Relaxed crystal structures

SnBi4Po7 (P-3m1), relaxed in rev-vdW-DF2:
{"group": "P-3m1", "cell": {"a": 4.543, "c": 24.546}, "sites": [["Bi", "2d", "1/3", "2/3", 0.163], ["Bi", "2d", "1/3", "2/3", 0.4155], ["Sn", "1a", 0, 0, 0], ["Po", "1b", 0, 0, 0.5], ["Po", "2c", 0, 0, 0.2358], ["Po", "2d", "1/3", "2/3", 0.6578], ["Po", "2d", "1/3", "2/3", 0.9223]]}
